Relaxed surfaces of Ag2Nb3O7F3 (Cc)

Miller indices refer to the conventional cell with roughly a = 3.9 Å, b = 37.8 Å, c = 5.6 Å, beta = 90.2°. A slab's termination, or an adsorbate's site, needn't be the most stable one. Unless it was free, the lattice is the bulk crystal's, which may come from another functional.

A (010) slab (4 Ag, 6 F, 6 Nb and 14 O atoms), relaxed in r2SCAN+rVV10:
30
Lattice="3.8629 0 0 -0.0021 5.5867 0 0 0 31.7915" pbc="T T F"
F 3.857 1.171 7.424
F 3.838 3.996 7.905
Ag 1.896 2.634 8.113
O 1.89 5.579 8.882
Nb 3.73 0.07 9.067
O 3.844 1.685 10.088
O 3.831 4.454 10.593
Nb 3.765 2.893 11.598
O 1.906 2.758 11.827
F 3.849 1.144 12.858
O 3.855 3.888 13.405
Ag 1.909 2.626 14.378
O 1.921 0.105 14.47
Nb 3.849 5.39 14.54
O 3.849 1.667 15.642
O 3.848 4.46 16.15
Nb 3.85 2.597 17.251
O 1.92 2.898 17.322
Ag 1.908 5.419 17.413
O 3.856 1.095 18.387
F 3.848 3.938 18.933
O 1.905 5.552 19.964
Nb 3.766 0.099 20.193
O 3.832 1.66 21.199
O 3.843 4.478 21.703
Nb 3.729 2.863 22.724
O 1.891 2.785 22.91
Ag 1.895 5.428 23.678
F 3.839 1.203 23.886
F 3.856 3.964 24.368
